Relaxed surfaces of TiGeAl2 (I4/mmm)

Miller indices refer to the conventional cell with roughly a = 3.8 Å, c = 8.8 Å. A slab's termination, or an adsorbate's site, needn't be the most stable one. Unless it was free, the lattice is the bulk crystal's, which may come from another functional.

A (100) slab (14 Al, 7 Ge and 7 Ti atoms), relaxed in r2SCAN:
28
Lattice="3.7694 0 0 0 8.7236 0 0 0 26.0082" pbc="T T F"
Al 1.885 2.21 7.286
Ge 0 4.362 7.333
Al 1.885 6.513 7.286
Ti 0 0 7.541
Al 0 2.261 9.182
Al 0 6.463 9.182
Ge 1.885 0 9.255
Ti 1.885 4.362 9.318
Al 1.885 2.174 11.103
Ge 0 4.362 11.135
Al 1.885 6.55 11.103
Ti 0 0 11.155
Ge 1.885 0 13.004
Al 0 2.192 13.004
Ti 1.885 4.362 13.004
Al 0 6.532 13.004
Ti 0 0 14.853
Al 1.885 2.174 14.905
Ge 0 4.362 14.873
Al 1.885 6.55 14.905
Ti 1.885 4.362 16.69
Ge 1.885 0 16.753
Al 0 2.261 16.826
Al 0 6.463 16.826
Ti 0 0 18.468
Al 1.885 2.21 18.722
Ge 0 4.362 18.675
Al 1.885 6.513 18.722

A (111) slab (36 Al, 18 Ge and 18 Ti atoms), relaxed in r2SCAN:
72
Lattice="5.3307 0 0 0 18.2433 0 0 0 26.1707" pbc="T T F"
Al 1.336 2.259 7.44
Al 3.995 2.259 7.44
Ge 2.665 17.888 7.75
Ge 0 8.807 7.851
Ti 0 18.16 8.126
Ti 2.665 8.876 8.169
Al 1.355 6.534 8.623
Al 3.976 6.534 8.623
Al 1.305 15.721 8.571
Al 4.026 15.721 8.571
Ge 0 4.152 8.93
Ge 2.665 13.153 8.976
Ti 2.665 4.023 9.307
Ti 0 13.244 9.366
Al 1.326 10.806 9.642
Al 4.004 10.806 9.642
Al 1.337 1.604 9.954
Al 3.994 1.604 9.954
Ge 0 17.343 10.538
Ge 2.665 8.225 10.578
Ti 0 8.256 10.608
Ti 2.665 17.402 10.597
Al 1.346 14.95 11.125
Al 3.985 14.95 11.125
Al 1.319 5.795 11.204
Al 4.012 5.795 11.204
Ti 0 3.361 11.837
Ge 2.665 3.369 11.816
Ge 0 12.45 11.78
Ti 2.665 12.518 11.804
Al 1.34 10.063 12.353
Al 3.991 10.063 12.353
Al 1.326 0.9 12.493
Al 4.005 0.9 12.493
Ge 0 7.564 13.085
Ti 2.665 7.564 13.085
Ti 0 16.686 13.085
Ge 2.665 16.686 13.085
Al 1.326 14.228 13.678
Al 4.005 14.228 13.678
Al 1.34 5.065 13.817
Al 3.991 5.065 13.817
Ti 0 11.767 14.333
Ti 2.665 2.61 14.367
Ge 0 2.678 14.391
Ge 2.665 11.759 14.355
Al 1.346 0.178 15.046
Al 3.985 0.178 15.046
Al 1.319 9.333 14.967
Al 4.012 9.333 14.967
Ti 0 6.872 15.563
Ge 2.665 6.903 15.593
Ge 0 16.028 15.633
Ti 2.665 15.969 15.573
Al 1.337 13.524 16.217
Al 3.994 13.524 16.217
Al 1.326 4.322 16.528
Al 4.004 4.322 16.528
Ti 0 1.884 16.805
Ti 2.665 11.105 16.864
Ge 2.665 1.975 17.194
Ge 0 10.976 17.24
Al 1.355 8.594 17.547
Al 3.976 8.594 17.547
Al 1.305 17.65 17.6
Al 4.026 17.65 17.6
Ti 2.665 6.252 18.001
Ti 0 15.212 18.045
Ge 0 6.321 18.319
Ge 2.665 15.483 18.42
Al 1.336 12.869 18.73
Al 3.995 12.869 18.73

A (101) slab (20 Al, 10 Ge and 10 Ti atoms), relaxed in r2SCAN:
40
Lattice="5.1117 0 0 -2.3321 7.0077 0 0 0 32.0009" pbc="T T F"
Ge 1.572 5.45 7.523
Al 2.666 3.108 8.142
Al -1.197 6.452 8.181
Ti 3.587 0.561 9.13
Ti -0.054 4.122 9.213
Al 1.048 1.629 9.7
Al 2.478 5.079 9.998
Ge 3.634 2.609 10.762
Ge -0.094 6.128 10.812
Al 4.873 0.152 11.639
Al 1.122 3.55 11.667
Ti 2.31 1.12 12.54
Ti -1.408 4.61 12.565
Al -0.251 2.118 13.415
Al 1.162 5.631 13.367
Ge 2.316 3.136 14.271
Ge -1.41 6.643 14.264
Al 3.491 0.628 15.144
Al -0.213 4.156 15.13
Ti 0.942 1.654 16
Ti 2.332 5.158 16
Al 3.506 2.68 16.857
Al -0.235 6.159 16.871
Ge 4.68 0.172 17.73
Ge 0.962 3.672 17.737
Al 2.136 1.189 18.586
Al 3.503 4.684 18.634
Ti 0.96 5.705 19.436
Ti -0.426 2.188 19.461
Al -1.569 6.765 20.334
Al 2.123 3.156 20.362
Ge 3.362 0.699 21.239
Ge -0.353 4.187 21.189
Al 2.186 5.236 22.003
Al 0.836 1.679 22.301
Ti -0.394 6.193 22.788
Ti 3.409 2.747 22.871
Al 0.749 3.863 23.82
Al 4.331 0.199 23.859
Ge 3.093 4.865 24.478

A (111) slab (18 Al, 9 Ge and 9 Ti atoms), relaxed in r2SCAN with the first 16 atoms held:
36
Lattice="5.3307 0 0 -2.6654 9.1217 0 0 0 25.5334" pbc="T T F"
Ti 0 8.343 10.536
Ge 2.665 8.343 10.536
Al -1.333 5.868 11.174
Al 1.333 5.868 11.174
Ti 0 3.393 11.811
Ge 2.665 3.393 11.811
Al 1.333 0.917 12.448
Al 3.998 0.917 12.448
Ge 0 7.564 13.085
Ti 2.665 7.564 13.085
Al -1.333 5.089 13.723
Al 1.333 5.089 13.723
Ge 0 2.614 14.36
Ti 2.665 2.614 14.36
Al 1.333 0.139 14.997
Al 3.998 0.139 14.997
Al 1.338 2.324 7.411
Al 3.994 2.324 7.411
Ge 0 8.829 7.706
Ti 2.666 9.08 8.1
Al -1.356 6.649 8.583
Al 1.357 6.649 8.582
Ge 0.001 4.248 8.875
Ti 2.666 4.096 9.286
Al 1.338 1.673 9.916
Al 3.994 1.672 9.916
Ti -0.001 6.821 15.57
Ge 2.665 6.879 15.603
Al 1.327 4.306 16.419
Al 4.004 4.305 16.418
Ti 0 1.887 16.77
Ge 2.666 2.008 17.172
Al -1.363 8.593 17.575
Al 1.363 8.593 17.575
Ti 2.665 6.19 17.989
Ge 0 6.436 18.341

A (118) slab (22 Al, 11 Ge and 11 Ti atoms), relaxed in r2SCAN with the first 20 atoms held:
44
Lattice="5.3307 0 0 2.6654 11.5192 0 0 0 26.3064" pbc="T T F"
Ti 2.665 10.704 10.882
Ge 5.331 10.704 10.882
Al 1.333 3.711 11.387
Al 3.998 3.711 11.387
Ge 2.665 8.237 11.892
Ti 5.331 8.237 11.892
Al 1.333 1.244 12.396
Al 3.998 1.244 12.396
Ti 2.665 5.77 12.901
Ge 5.331 5.77 12.901
Al 3.998 10.296 13.405
Al 6.663 10.296 13.405
Ge 2.665 3.303 13.91
Ti 5.331 3.303 13.91
Al 3.998 7.829 14.415
Al 6.663 7.829 14.415
Ti 2.665 0.836 14.919
Ge 5.331 0.836 14.919
Al 1.333 5.362 15.424
Al 3.998 5.362 15.424
Al 1.357 2.27 7.266
Al 3.973 2.27 7.266
Al 4 11.185 8.366
Al 6.662 11.185 8.366
Ge 2.665 4.196 8.617
Ti 5.331 4.01 8.972
Al 3.988 8.68 9.401
Al 6.673 8.68 9.401
Ge 5.331 1.601 9.798
Ti 2.665 1.644 9.893
Al 4.015 6.132 10.278
Al 6.647 6.132 10.278
Ti 2.665 9.861 15.983
Al 1.324 2.919 16.401
Al 4.007 2.919 16.401
Ge 5.331 10.011 16.422
Ti 5.331 7.391 16.901
Ge 2.665 7.452 17.12
Al 1.287 0.483 17.483
Al 4.043 0.483 17.483
Ti 2.665 4.971 17.878
Ge 5.331 5.124 18.184
Ti 5.331 2.673 18.776
Ge 2.665 2.443 18.967

A (114) slab (14 Al, 7 Ge and 7 Ti atoms), relaxed in r2SCAN with the first 12 atoms held:
28
Lattice="5.3307 0 0 2.6654 6.8878 0 0 0 25.6712" pbc="T T F"
Al 3.998 5.175 10.726
Al 6.663 5.175 10.726
Ge 2.665 0.699 11.57
Ti 5.331 0.699 11.57
Al 1.333 3.112 12.414
Al 3.998 3.112 12.414
Ge 2.665 5.524 13.258
Ti 5.331 5.524 13.258
Al 1.333 1.049 14.101
Al 3.998 1.049 14.101
Ti 2.665 3.461 14.945
Ge 5.331 3.461 14.945
Al 1.347 2.57 7.264
Al 3.984 2.57 7.264
Ge 2.665 4.819 7.969
Ti 5.331 4.767 8.336
Al 1.358 0.314 8.936
Al 3.973 0.314 8.936
Ge 5.331 2.642 9.77
Ti 2.665 2.741 9.927
Al 4.003 5.891 15.783
Al 6.658 5.891 15.783
Ti 5.331 1.411 16.663
Ge 2.665 1.707 17.062
Al 4.046 3.863 17.513
Al 6.616 3.863 17.513
Ti 5.331 6.311 18.14
Ge 2.665 6.099 18.392

A (118) slab (44 Al, 22 Ge and 22 Ti atoms), relaxed in r2SCAN:
88
Lattice="5.3307 0 0 0 23.0384 0 0 0 25.8017" pbc="T T F"
Ge 2.665 23.008 7.355
Ti 0 22.841 7.555
Al 1.342 4.562 7.725
Al 3.989 4.562 7.725
Al 1.341 16.165 7.737
Al 3.99 16.165 7.737
Ge 0 20.425 8.189
Ge 2.665 9.081 8.276
Ti 0 8.913 8.463
Ti 2.665 20.567 8.473
Al 1.309 2.004 8.76
Al 4.022 2.004 8.76
Al 1.344 13.673 8.868
Al 3.987 13.673 8.868
Ge 0 6.442 9.004
Ge 2.665 18.057 9.109
Ti 2.665 6.565 9.325
Ti 0 18.128 9.391
Al 1.316 11.086 9.692
Al 4.015 11.086 9.692
Al 1.326 22.607 9.933
Al 4.005 22.607 9.933
Ge 2.665 4.064 10.216
Ge 0 15.625 10.285
Ti 0 4.089 10.357
Ti 2.665 15.692 10.394
Al 1.324 8.613 10.829
Al 4.006 8.613 10.829
Al 1.327 20.162 10.931
Al 4.003 20.162 10.931
Ge 0 1.633 11.338
Ge 2.665 13.188 11.299
Ti 2.665 1.653 11.412
Ti 0 13.177 11.373
Al 1.322 6.159 11.829
Al 4.009 6.159 11.829
Al 1.336 17.711 11.918
Al 3.995 17.711 11.918
Ge 0 10.683 12.262
Ti 2.665 10.714 12.304
Ti 0 22.228 12.452
Ge 2.665 22.227 12.466
Al 1.328 3.711 12.901
Al 4.003 3.711 12.901
Al 1.334 15.23 12.901
Al 3.997 15.23 12.901
Ti 0 8.233 13.35
Ge 2.665 8.233 13.335
Ti 2.665 19.746 13.498
Ge 0 19.777 13.54
Al 1.336 12.749 13.883
Al 3.995 12.749 13.883
Al 1.322 1.263 13.972
Al 4.009 1.263 13.972
Ti 2.665 5.769 14.389
Ti 0 17.283 14.429
Ge 0 5.788 14.463
Ge 2.665 17.272 14.503
Al 1.327 10.298 14.871
Al 4.003 10.298 14.871
Al 1.324 21.847 14.973
Al 4.006 21.847 14.973
Ti 0 3.333 15.444
Ti 2.665 14.768 15.408
Ge 0 14.835 15.517
Ge 2.665 3.358 15.586
Al 1.326 7.853 15.869
Al 4.005 7.853 15.869
Al 1.316 19.374 16.109
Al 4.015 19.374 16.109
Ti 0 12.332 16.411
Ti 2.665 0.857 16.477
Ge 2.665 12.403 16.693
Ge 0 0.979 16.798
Al 1.344 16.787 16.934
Al 3.987 16.787 16.934
Al 1.309 5.418 17.042
Al 4.022 5.418 17.042
Ti 2.665 9.893 17.328
Ti 0 21.547 17.339
Ge 2.665 21.379 17.526
Ge 0 10.035 17.613
Al 1.342 2.86 18.076
Al 3.989 2.86 18.076
Al 1.341 14.295 18.065
Al 3.99 14.295 18.065
Ti 0 7.619 18.247
Ge 2.665 7.452 18.446

A (116) slab (16 Al, 8 Ge and 8 Ti atoms), relaxed in r2SCAN with the first 12 atoms held:
32
Lattice="5.3307 0 0 0 9.1084 0 0 0 24.911" pbc="T T F"
Al 1.333 4.303 11.179
Al 3.998 4.303 11.179
Ti 0 8.857 11.179
Ge 2.665 8.857 11.179
Al 1.333 1.963 12.456
Al 3.998 1.963 12.456
Ge 0 6.517 12.456
Ti 2.665 6.517 12.456
Ti 0 4.177 13.732
Ge 2.665 4.177 13.732
Al 1.333 8.732 13.732
Al 3.998 8.732 13.732
Al 1.355 2.402 7.272
Al 3.976 2.402 7.272
Ge 2.665 4.489 8.367
Ti 0 4.341 8.745
Al 1.346 9.062 8.652
Al 3.985 9.062 8.652
Ge 0 2.036 9.845
Al 1.317 6.608 9.804
Al 4.013 6.608 9.804
Ti 2.665 2.098 9.932
Al 1.339 6.4 14.984
Al 3.992 6.4 14.984
Ti 2.665 1.813 15.078
Ge 0 1.975 15.419
Ti 0 8.57 16.24
Al 1.38 4.086 16.301
Al 3.951 4.086 16.301
Ge 2.665 8.73 16.511
Ti 2.665 6.385 17.374
Ge 0 6.161 17.599

A (301) slab (36 Al, 18 Ge and 18 Ti atoms), relaxed in r2SCAN:
72
Lattice="7.5388 0 0 -1.8847 13.2204 0 0 0 25.8927" pbc="T T F"
Ge -0.002 4.791 7.452
Al 1.857 6.593 7.634
Al 5.681 6.596 7.63
Ti 3.767 8.591 8.159
Ti 0.002 8.654 8.178
Al 1.888 10.827 8.224
Al 5.651 10.819 8.228
Ge 0.01 12.946 8.546
Ge 3.76 12.945 8.546
Al -0.004 1.792 8.83
Al 3.773 1.841 8.785
Ti 1.809 3.991 9.318
Ti 5.728 3.991 9.32
Al 3.77 6.047 9.408
Al -0.001 6.199 9.626
Ge 1.885 8.365 9.877
Ge 5.654 8.368 9.872
Al 0.001 10.615 10.111
Al 3.768 10.602 10.108
Ti 1.889 12.664 10.535
Ti 5.65 12.663 10.534
Al 1.891 1.534 10.686
Al 5.647 1.535 10.69
Ge 3.769 3.708 11.016
Ge 0 3.707 11.113
Al 1.924 5.918 11.407
Al 5.615 5.919 11.409
Ti 0 8.082 11.729
Ti 3.77 8.072 11.713
Al 1.889 10.242 12.004
Al 5.65 10.242 12.006
Ge 0.002 12.408 12.327
Ge 3.767 12.405 12.332
Al -0.001 1.366 12.626
Al 3.769 1.373 12.601
Ti 1.911 3.511 12.947
Ti 5.628 3.511 12.946
Al 3.769 5.65 13.292
Al 0.001 5.656 13.267
Ge 1.887 7.838 13.561
Ge 5.652 7.835 13.566
Al 0.004 10.001 13.886
Al 3.765 10.001 13.888
Ti 1.885 12.171 14.18
Ti 5.654 12.161 14.164
Al 1.924 1.104 14.484
Al 5.615 1.104 14.485
Ge 0 3.316 14.78
Ge 3.77 3.314 14.877
Al 1.892 5.488 15.203
Al 5.648 5.488 15.207
Ti 0.004 7.58 15.359
Ti 3.765 7.579 15.358
Al 1.886 9.641 15.784
Al 5.653 9.627 15.782
Ge 0 11.875 16.02
Ge 3.769 11.878 16.016
Al 0.001 0.824 16.267
Al 3.769 0.976 16.485
Ti 1.811 3.031 16.573
Ti 5.73 3.032 16.575
Al 0.004 5.231 17.063
Al 3.766 5.181 17.107
Ge 1.894 7.298 17.346
Ge 5.644 7.297 17.347
Al 0.003 9.424 17.664
Al 3.766 9.416 17.669
Ti 5.652 11.588 17.715
Ti 1.887 11.652 17.734
Al 1.858 0.426 18.262
Al 5.682 0.43 18.259
Ge 0.002 2.232 18.441

A (323) slab (44 Al, 22 Ge and 22 Ti atoms), relaxed in r2SCAN:
88
Lattice="9.1084 0 0 3.9264 13.8322 0 0 0 25.5217" pbc="T T F"
Ge 11.505 10.733 7.117
Al 10.82 13.194 7.556
Al 4.433 6.538 7.817
Ti 7.031 2.184 7.983
Al 6.72 5.032 8.004
Ti 4.415 9.307 8.002
Ge 9.392 1.224 8.121
Ge 6.82 8.222 8.081
Al 4.297 12.102 8.104
Al 9.066 3.975 8.589
Al 6.565 10.885 8.613
Ge 2.145 5.59 8.971
Ti 8.898 6.845 8.954
Al 8.895 9.63 9.03
Ti 6.341 13.761 9.003
Al 2.327 2.707 9.056
Al 11.178 8.42 9.111
Ge 8.702 12.557 9.072
Al 4.667 1.538 9.394
Ti 4.452 4.516 9.803
Ti 11.048 11.387 9.837
Al 6.968 0.375 10.038
Ge 6.807 3.341 10.239
Al 4.281 7.451 10.216
Ge 4.303 10.28 10.334
Al 6.623 6.2 10.371
Al 4.101 13.087 10.546
Ti 9.125 2.103 10.831
Ti 6.572 9.017 10.858
Al 8.947 4.992 11.109
Al 6.433 11.884 11.115
Ge 2.378 0.96 11.316
Ge 8.913 7.871 11.284
Al 2.184 3.818 11.487
Al 8.763 10.712 11.491
Ti 2.085 6.63 11.766
Ti 8.629 13.548 11.758
Al 4.551 2.567 11.92
Al 11.117 9.445 11.859
Ge 4.398 5.444 12.225
Ge 10.951 12.345 12.25
Al 6.883 1.397 12.495
Al 4.299 8.369 12.641
Ti 6.74 4.253 12.721
Ti 4.206 11.182 12.801
Al 6.647 7.066 12.881
Al 0.136 0.205 13.027
Ge 9.104 3.09 13.272
Ge 6.548 9.99 13.297
Al 6.395 12.868 13.602
Al 8.937 5.99 13.663
Ti 2.317 1.886 13.764
Ti 8.861 8.805 13.756
Al 2.183 4.723 14.031
Al 8.762 11.617 14.034
Ge 4.642 0.643 14.206
Ge 11.141 7.564 14.238
Al 4.513 3.551 14.407
Al 11.108 10.443 14.413
Ti 4.374 6.418 14.663
Ti 10.929 13.332 14.69
Al 6.845 2.347 14.976
Ge 6.643 5.155 15.187
Al 4.323 9.235 15.15
Al 6.665 7.983 15.305
Ge 4.139 12.094 15.283
Al 9.16 1.228 15.483
Ti 9.007 4.048 15.685
Ti 6.494 10.919 15.719
Al 2.353 0.064 16.128
Ge 2.244 2.878 16.449
Al 8.876 7.015 16.41
Ti 4.605 1.673 16.519
Al 2.051 5.805 16.491
Al 8.619 12.728 16.465
Ti 11.156 8.59 16.568
Ge 8.801 9.844 16.55
Al 4.381 4.549 16.909
Al 10.988 11.46 16.933
Ge 6.736 0.379 17.4
Al 6.649 3.332 17.418
Ge 4.126 7.212 17.441
Ti 6.531 6.128 17.52
Al 4.226 10.403 17.518
Ti 3.915 13.251 17.539
Al 6.513 8.897 17.704
Al 9.234 2.241 17.966
Ge 8.549 4.702 18.405

A (110) slab (12 Al, 6 Ge and 6 Ti atoms), relaxed in r2SCAN with the first 8 atoms held:
24
Lattice="5.1117 0 0 -2.3321 4.5487 0 0 0 29.3595" pbc="T T F"
Al 2.556 0 12.681
Al -1.166 2.274 12.681
Ti 0 0 14.013
Ge 1.39 2.274 14.013
Al 2.556 0 15.346
Al -1.166 2.274 15.346
Ge 0 0 16.679
Ti 1.39 2.274 16.679
Al 2.556 0 7.403
Al -1.166 2.274 7.403
Ge 1.39 2.274 8.433
Ti 0 0 8.718
Al 2.556 0 10.027
Al -1.166 2.274 10.027
Ge 0 0 11.331
Ti 1.39 2.274 11.37
Al 2.556 0 18.06
Al -1.166 2.274 18.06
Ti 0 0 19.257
Ge 1.39 2.274 19.288
Al 2.556 0 20.838
Al -1.166 2.274 20.838
Ti 1.39 2.274 21.785
Ge 0 0 22.054
